Relaxed structures: Pnma BiCuS2(001) on F-43m GaAs(100)

4 cells of BiCuS2(001) on 6 of GaAs(100), with [010] along [01-1]; the film is strained by +2.6% and −3.0% in the plane and −0.2% along its normal. The learned potential PET-MAD placed the film on the substrate, for up to three pairs of terminations. DFT then relaxed up to 6 Å on each side of the interface, with the rest of the substrate held and the rest of the film rigid, and the same atoms of each slab alone.

The interface (48 As, 32 Bi, 32 Cu, 48 Ga and 64 S atoms), relaxed in r2SCAN+rVV10:
224
Lattice="0 7.9899 0 -11.9848 -3.9949 0 0 0 64" pbc="T T F"
Ga -7.989 -0.001 7.28
Ga -3.994 3.994 7.28
Ga 0.001 7.989 7.28
As -7.993 -2.287 7.375
As -3.998 1.708 7.375
As -7.996 2.286 7.375
As -0.006 2.286 7.375
As -0.003 5.703 7.375
As -4.001 6.281 7.375
Ga -9.991 -2 8.883
Ga -5.997 -1.999 8.882
Ga -9.992 1.996 8.882
Ga -5.996 1.995 8.883
Ga -2.002 1.996 8.882
Ga -2.001 5.99 8.883
As -9.986 -0.004 10.329
As -5.995 -0.003 10.33
As -1.996 -0.004 10.329
As -9.99 3.992 10.33
As -5.991 3.991 10.329
As -2 3.992 10.33
Ga -7.99 0 11.738
Ga -3.995 0 11.738
Ga 0 0 11.738
Ga -7.99 3.995 11.738
Ga -3.995 3.995 11.738
Ga 0 3.995 11.738
As -7.99 -1.998 13.15
As -7.99 1.998 13.15
As -3.995 1.998 13.15
As 0 1.998 13.15
As -3.995 5.992 13.15
As 0 5.992 13.15
Ga -9.987 -1.998 14.562
Ga -5.992 -1.997 14.562
Ga -9.987 1.997 14.562
Ga -5.992 1.998 14.562
Ga -1.997 1.998 14.562
Ga -1.997 5.992 14.562
As -9.987 0 15.975
As -5.992 0 15.975
As -1.997 0 15.975
As -9.987 3.995 15.975
As -5.992 3.995 15.975
As -1.997 3.995 15.975
Ga -7.99 0 17.387
Ga -3.995 0 17.387
Ga 0 0 17.387
Ga -7.99 3.995 17.387
Ga -3.995 3.995 17.387
Ga 0 3.995 17.387
As -7.99 -1.998 18.8
As -7.99 1.998 18.8
As -3.995 1.998 18.8
As 0 1.998 18.8
As -3.995 5.992 18.8
As 0 5.992 18.8
Ga -9.987 -1.998 20.212
Ga -5.992 -1.997 20.212
Ga -9.987 1.997 20.212
Ga -5.992 1.998 20.212
Ga -1.997 1.998 20.212
Ga -1.997 5.992 20.212
As -9.987 0 21.625
As -5.992 0 21.625
As -1.997 0 21.625
As -9.987 3.995 21.625
As -5.992 3.995 21.625
As -1.997 3.995 21.625
Ga -3.996 0.011 22.996
Ga -3.997 4.018 23.025
Ga -11.98 -0.003 23.051
Ga -7.998 -0.013 23.056
Ga -11.971 3.99 23.055
Ga -7.996 3.989 23.058
As -4.002 1.998 24.382
As -4.01 6.034 24.403
As -11.962 -2.001 24.473
As -8.017 -2.008 24.492
As -11.969 1.99 24.476
As -7.996 1.985 24.474
Ga -5.95 1.944 25.839
Ga -2.033 1.963 25.803
Ga -2.033 6.103 25.825
Ga -5.977 -1.891 25.852
Ga -9.979 1.894 25.936
Ga -9.998 -1.971 25.973
As -5.729 4.03 27.172
As -2.239 4.032 27.157
As -1.759 0.056 27.323
As -6.237 0.036 27.376
As -10.092 3.92 27.392
As -9.711 -0.038 27.517
Ga -0.034 3.971 27.936
Ga -3.99 0.065 28.102
Ga -7.85 3.777 28.153
Cu -3.983 4.011 28.722
Cu -11.108 3.399 29.442
S -0.958 2.181 29.828
S -0.931 6.068 29.77
S -7.136 -2.02 29.883
S -7.149 2.204 29.867
Cu -10.803 -2.044 30.368
Cu -4.918 5.952 30.373
S -4.096 0.059 30.575
S -3.928 4.018 30.924
S -10.116 -0.005 31.189
S -10.039 4.05 31.33
Bi -1.634 0.058 31.393
Bi -7.639 0.079 31.506
Bi -1.415 4.152 31.576
Bi -7.466 4.058 31.684
Bi -10.77 -1.883 33.407
Bi -10.793 2.099 33.386
Bi -4.773 2.1 33.361
Bi -4.796 6.083 33.417
S -8.252 -1.906 33.927
S -8.28 2.056 33.925
S -2.289 2.063 33.865
S -2.29 6.091 33.869
Cu -7.64 0.067 34.94
Cu -1.648 0.067 34.94
Cu -7.64 4.062 34.94
Cu -1.648 4.062 34.94
S -11.369 0.09 35.056
S -5.376 0.09 35.056
S -11.369 4.085 35.056
S -5.376 4.085 35.056
S -8.372 0.089 37.105
S -2.38 0.089 37.105
S -8.372 4.084 37.105
S -2.38 4.084 37.105
Cu -10.637 0.064 37.219
Cu -4.645 0.064 37.219
Cu -10.637 4.059 37.219
Cu -4.645 4.059 37.219
S -11.278 -1.93 38.248
S -11.278 2.065 38.248
S -5.286 2.065 38.248
S -5.286 6.06 38.248
Bi -7.787 -1.896 38.779
Bi -7.787 2.099 38.779
Bi -1.795 2.099 38.779
Bi -1.795 6.094 38.779
Bi -10.514 0.05 40.557
Bi -4.522 0.05 40.557
Bi -10.514 4.045 40.557
Bi -4.522 4.045 40.557
S -7.024 0.089 41.085
S -1.031 0.089 41.085
S -7.024 4.084 41.085
S -1.031 4.084 41.085
Cu -7.672 -1.902 42.113
Cu -7.672 2.093 42.113
Cu -1.68 2.093 42.113
Cu -1.68 6.088 42.113
S -9.935 -1.929 42.233
S -9.935 2.066 42.233
S -3.942 2.066 42.233
S -3.942 6.06 42.233
S -6.938 -1.928 44.276
S -6.938 2.067 44.276
S -0.946 2.067 44.276
S -0.946 6.062 44.276
Cu -10.668 -1.908 44.398
Cu -10.668 2.087 44.398
Cu -4.675 2.087 44.398
Cu -4.675 6.082 44.398
S -10.021 0.087 45.424
S -4.029 0.087 45.424
S -10.021 4.082 45.424
S -4.029 4.082 45.424
Bi -7.52 0.053 45.95
Bi -1.527 0.053 45.95
Bi -7.52 4.048 45.95
Bi -1.527 4.048 45.95
Bi -10.787 -1.893 47.729
Bi -10.787 2.102 47.729
Bi -4.795 2.102 47.729
Bi -4.795 6.097 47.729
S -8.284 -1.928 48.257
S -8.284 2.067 48.257
S -2.291 2.067 48.257
S -2.291 6.062 48.257
Cu -7.64 0.067 49.288
Cu -1.648 0.067 49.288
Cu -7.64 4.062 49.288
Cu -1.648 4.062 49.288
S -11.369 0.09 49.404
S -5.376 0.09 49.404
S -11.369 4.085 49.404
S -5.376 4.085 49.404
S -8.372 0.089 51.452
S -2.38 0.089 51.452
S -8.372 4.084 51.452
S -2.38 4.084 51.452
Cu -10.637 0.064 51.567
Cu -4.645 0.064 51.567
Cu -10.637 4.059 51.567
Cu -4.645 4.059 51.567
S -11.244 -1.926 52.603
S -11.244 2.069 52.603
S -5.252 2.069 52.603
S -5.252 6.064 52.603
Bi -7.755 -1.907 53.08
Bi -7.755 2.088 53.08
Bi -1.762 2.088 53.08
Bi -1.762 6.083 53.08
Bi -10.526 0.081 55.071
Bi -4.533 0.081 55.071
Bi -10.526 4.076 55.071
Bi -4.533 4.076 55.071
S -7.039 0.075 55.575
S -1.047 0.075 55.575
S -7.039 4.07 55.575
S -1.047 4.07 55.575
Cu -7.938 -1.922 56.046
Cu -7.938 2.073 56.046
Cu -1.946 2.072 56.046
Cu -1.946 6.068 56.046
S -10.044 -1.918 56.747
S -10.044 2.077 56.747
S -4.051 2.077 56.747
S -4.051 6.072 56.747

The strained slab of Pnma BiCuS2(001) alone (32 Bi, 32 Cu and 64 S atoms), relaxed in r2SCAN+rVV10:
128
Lattice="0 7.9899 0 -11.9848 -3.9949 0 0 0 40.32" pbc="T T F"
S -7.034 -1.909 6.67
S -7.034 2.086 6.67
S -1.041 2.086 6.67
S -1.042 6.081 6.67
Cu -10.907 -1.912 7.35
Cu -4.914 2.083 7.35
Cu -4.914 6.078 7.35
Cu -10.907 2.083 7.35
S -10.027 0.086 7.839
S -4.034 0.086 7.838
S -10.027 4.081 7.839
S -4.034 4.081 7.838
Bi -7.509 0.089 8.348
Bi -1.517 0.089 8.348
Bi -7.51 4.084 8.348
Bi -1.517 4.084 8.348
Bi -10.739 -1.902 10.328
Bi -10.739 2.093 10.328
Bi -4.746 2.093 10.328
Bi -4.746 6.088 10.328
S -8.235 -1.916 10.782
S -8.235 2.079 10.782
S -2.243 2.079 10.781
S -2.243 6.074 10.781
Cu -7.621 0.073 11.846
Cu -1.629 0.073 11.846
Cu -7.621 4.068 11.846
Cu -1.629 4.068 11.846
S -11.35 0.096 11.963
S -5.357 0.096 11.963
S -11.35 4.091 11.963
S -5.357 4.091 11.963
S -8.353 0.095 14.011
S -2.361 0.095 14.011
S -8.353 4.09 14.011
S -2.361 4.09 14.011
Cu -10.618 0.07 14.126
Cu -4.625 0.07 14.126
Cu -10.618 4.065 14.126
Cu -4.625 4.065 14.126
S -11.259 -1.924 15.154
S -11.259 2.071 15.154
S -5.266 2.071 15.154
S -5.266 6.066 15.154
Bi -7.768 -1.89 15.685
Bi -7.768 2.105 15.685
Bi -1.776 2.105 15.685
Bi -1.776 6.1 15.685
Bi -10.495 0.056 17.463
Bi -4.502 0.056 17.463
Bi -10.495 4.051 17.463
Bi -4.502 4.051 17.463
S -7.005 0.095 17.991
S -1.012 0.095 17.991
S -7.005 4.09 17.991
S -1.012 4.09 17.991
Cu -7.653 -1.896 19.019
Cu -7.653 2.099 19.019
Cu -1.66 2.099 19.019
Cu -1.66 6.094 19.019
S -9.916 -1.923 19.14
S -9.916 2.071 19.14
S -3.923 2.071 19.14
S -3.923 6.066 19.14
S -6.919 -1.922 21.182
S -6.919 2.073 21.182
S -0.926 2.073 21.182
S -0.926 6.068 21.182
Cu -10.648 -1.902 21.304
Cu -10.648 2.093 21.304
Cu -4.656 2.093 21.304
Cu -4.656 6.088 21.304
S -10.002 0.093 22.33
S -4.01 0.093 22.33
S -10.002 4.088 22.33
S -4.01 4.088 22.33
Bi -7.5 0.059 22.857
Bi -1.508 0.059 22.857
Bi -7.5 4.054 22.857
Bi -1.508 4.054 22.857
Bi -10.768 -1.887 24.635
Bi -10.768 2.108 24.635
Bi -4.776 2.108 24.635
Bi -4.776 6.103 24.635
S -8.264 -1.922 25.164
S -8.264 2.073 25.164
S -2.272 2.073 25.164
S -2.272 6.068 25.164
Cu -7.621 0.073 26.194
Cu -1.629 0.073 26.194
Cu -7.621 4.068 26.194
Cu -1.629 4.068 26.194
S -11.35 0.096 26.31
S -5.357 0.096 26.31
S -11.35 4.091 26.31
S -5.357 4.091 26.31
S -8.353 0.095 28.359
S -2.361 0.095 28.359
S -8.353 4.09 28.359
S -2.361 4.09 28.359
Cu -10.618 0.07 28.473
Cu -4.625 0.07 28.473
Cu -10.618 4.065 28.473
Cu -4.625 4.065 28.473
S -11.225 -1.92 29.509
S -11.225 2.074 29.509
S -5.232 2.074 29.509
S -5.232 6.069 29.509
Bi -7.735 -1.901 29.986
Bi -7.735 2.094 29.986
Bi -1.743 2.094 29.986
Bi -1.743 6.089 29.986
Bi -10.507 0.087 31.977
Bi -4.514 0.087 31.977
Bi -10.507 4.082 31.977
Bi -4.514 4.082 31.977
S -7.02 0.081 32.481
S -1.028 0.081 32.481
S -7.02 4.076 32.481
S -1.028 4.076 32.481
Cu -7.919 -1.916 32.953
Cu -7.919 2.078 32.953
Cu -1.926 2.078 32.953
Cu -1.926 6.073 32.953
S -10.025 -1.912 33.654
S -10.025 2.083 33.654
S -4.032 2.083 33.654
S -4.032 6.078 33.654

The interface (48 As, 32 Bi, 32 Cu, 48 Ga and 64 S atoms), relaxed in r2SCAN+rVV10:
224
Lattice="0 7.9899 0 -11.9848 -3.9949 0 0 0 64.8" pbc="T T F"
As -7.987 -2.018 6.699
As -11.982 1.977 6.699
As -3.993 1.977 6.699
Ga -9.488 -2.001 8.485
Ga -6.496 -2.001 8.491
Ga -10.491 1.994 8.491
Ga -5.493 1.994 8.485
Ga -2.501 1.994 8.491
Ga -1.498 5.989 8.485
As -9.986 -0.004 9.812
As -5.993 -0.001 9.811
As -1.997 -0.004 9.812
As -9.988 3.994 9.811
As -5.992 3.991 9.812
As -1.998 3.994 9.811
Ga -7.99 0.022 11.244
Ga -3.996 -0.021 11.243
Ga 0 0.022 11.244
Ga -7.991 3.974 11.243
Ga -3.995 4.017 11.244
Ga -0.001 3.974 11.243
As -7.99 -1.998 12.659
As -7.99 1.998 12.659
As -3.995 1.998 12.659
As 0 1.998 12.659
As -3.995 5.992 12.659
As 0 5.992 12.659
Ga -9.987 -1.998 14.072
Ga -5.992 -1.997 14.072
Ga -9.987 1.997 14.072
Ga -5.992 1.998 14.072
Ga -1.997 1.998 14.072
Ga -1.997 5.992 14.072
As -9.987 0 15.484
As -5.992 0 15.484
As -1.997 0 15.484
As -9.987 3.995 15.484
As -5.992 3.995 15.484
As -1.997 3.995 15.484
Ga -7.99 0 16.896
Ga -3.995 0 16.896
Ga 0 0 16.896
Ga -7.99 3.995 16.896
Ga -3.995 3.995 16.896
Ga 0 3.995 16.896
As -7.99 -1.998 18.309
As -7.99 1.998 18.309
As -3.995 1.998 18.309
As 0 1.998 18.309
As -3.995 5.992 18.309
As 0 5.992 18.309
Ga -9.987 -1.998 19.721
Ga -5.992 -1.997 19.721
Ga -9.987 1.997 19.721
Ga -5.992 1.998 19.721
Ga -1.997 1.998 19.721
Ga -1.997 5.992 19.721
As -9.987 0 21.134
As -5.992 0 21.134
As -1.997 0 21.134
As -9.987 3.995 21.134
As -5.992 3.995 21.134
As -1.997 3.995 21.134
Ga -7.99 0 22.546
Ga -3.995 0 22.546
Ga 0 0 22.546
Ga -7.99 3.995 22.546
Ga -3.995 3.995 22.546
Ga 0 3.995 22.546
As -0.041 5.994 23.928
As -11.975 -2.005 23.989
As -7.963 -2.003 23.963
As -7.935 1.999 23.95
As -3.99 2.002 23.957
As -4.009 5.983 23.977
Ga -10 1.99 25.241
Ga -9.937 -2.052 25.391
Ga -5.939 2.017 25.426
Ga -2.015 2.009 25.395
Ga -5.998 5.956 25.428
Ga -2.005 5.998 25.385
As -9.985 0.031 26.679
As -9.965 3.884 26.747
As -5.931 -0.032 26.83
As -2.068 -0.005 26.829
As -2.054 4.027 26.844
As -6.011 3.998 26.91
Ga -7.979 0.842 27.794
Ga -11.969 -0.463 27.973
Ga -0.001 0.426 27.973
Ga -8.04 3.298 28.187
Ga -4.002 4.061 28.348
Ga -3.99 0.054 28.364
As -11.026 -2.02 29.425
As -4.365 2.077 29.717
As -4.42 6.06 29.735
S -8.337 2.705 30.399
S -8.41 -1.549 31.086
Cu -6.232 2.242 31.148
Cu -6.201 -1.821 31.306
Cu -0.385 2.138 31.322
S -2.659 2.164 31.309
S -2.615 6.128 31.255
Cu -0.329 6.044 31.828
S -11.662 -3.878 32.338
S -5.71 0.208 32.429
S -11.619 0.04 32.468
S -5.71 4.14 32.487
Bi -9.066 4.161 32.479
Bi -9.029 0.357 32.848
Bi -3.287 0.197 33.146
Bi -3.268 4.207 33.152
Bi -6.642 -1.813 34.703
Bi -0.373 2.136 34.787
Bi -6.563 2.15 34.773
Bi -0.394 6.13 34.824
S -4.038 6.116 35.248
S -3.997 2.108 35.28
S -9.936 -1.929 35.367
S -9.928 2.098 35.369
Cu -9.333 0.099 36.322
Cu -3.341 0.099 36.322
Cu -9.333 4.094 36.322
Cu -3.341 4.094 36.322
S -7.069 0.122 36.438
S -1.076 0.122 36.438
S -7.069 4.117 36.438
S -1.076 4.117 36.438
S -10.065 0.121 38.487
S -4.072 0.121 38.487
S -10.065 4.116 38.487
S -4.072 4.116 38.487
Cu -6.337 0.096 38.601
Cu -0.345 0.096 38.601
Cu -6.337 4.091 38.601
Cu -0.345 4.091 38.601
S -6.978 -1.897 39.63
S -6.978 2.098 39.63
S -0.986 2.098 39.63
S -0.986 6.092 39.63
Bi -9.48 -1.863 40.161
Bi -9.48 2.131 40.161
Bi -3.487 2.131 40.161
Bi -3.487 6.126 40.161
Bi -6.214 0.082 41.939
Bi -0.222 0.082 41.939
Bi -6.214 4.077 41.939
Bi -0.222 4.077 41.939
S -8.716 0.122 42.467
S -2.724 0.121 42.467
S -8.716 4.117 42.467
S -2.724 4.117 42.467
Cu -9.365 -1.869 43.495
Cu -9.365 2.126 43.495
Cu -3.372 2.126 43.495
Cu -3.372 6.121 43.495
S -11.627 -1.897 43.615
S -11.627 2.098 43.615
S -5.635 2.098 43.615
S -5.635 6.093 43.615
S -8.631 -1.896 45.658
S -8.631 2.099 45.658
S -2.638 2.099 45.658
S -2.638 6.094 45.658
Cu -6.368 -1.876 45.78
Cu -6.368 2.119 45.78
Cu -0.375 2.119 45.78
Cu -0.375 6.114 45.78
S -11.714 -3.876 46.806
S -11.714 0.119 46.806
S -5.721 0.119 46.806
S -5.721 4.114 46.806
Bi -9.212 0.085 47.332
Bi -3.22 0.085 47.332
Bi -9.212 4.08 47.332
Bi -3.22 4.08 47.332
Bi -6.487 -1.86 49.111
Bi -6.487 2.135 49.111
Bi -0.495 2.135 49.111
Bi -0.495 6.129 49.111
S -9.976 -1.896 49.639
S -9.976 2.099 49.639
S -3.984 2.099 49.639
S -3.984 6.094 49.639
Cu -9.333 0.099 50.67
Cu -3.341 0.099 50.67
Cu -9.333 4.094 50.67
Cu -3.341 4.094 50.67
S -7.069 0.122 50.786
S -1.076 0.122 50.786
S -7.069 4.117 50.786
S -1.076 4.117 50.786
S -10.065 0.121 52.835
S -4.072 0.121 52.835
S -10.065 4.116 52.835
S -4.072 4.116 52.835
Cu -6.337 0.096 52.949
Cu -0.345 0.096 52.949
Cu -6.337 4.091 52.949
Cu -0.345 4.091 52.949
S -6.944 -1.894 53.985
S -6.944 2.101 53.985
S -0.952 2.101 53.985
S -0.952 6.096 53.985
Bi -9.447 -1.875 54.462
Bi -9.447 2.12 54.462
Bi -3.455 2.12 54.462
Bi -3.455 6.115 54.462
Bi -6.226 0.113 56.453
Bi -0.233 0.113 56.453
Bi -6.226 4.108 56.453
Bi -0.233 4.108 56.453
S -8.732 0.107 56.957
S -2.74 0.107 56.957
S -8.732 4.102 56.957
S -2.74 4.102 56.957
Cu -9.63 -1.89 57.428
Cu -9.63 2.105 57.428
Cu -3.638 2.105 57.428
Cu -3.638 6.1 57.428
S -11.736 -1.886 58.13
S -5.744 -1.886 58.13
S -11.736 2.109 58.13
S -5.744 2.109 58.13
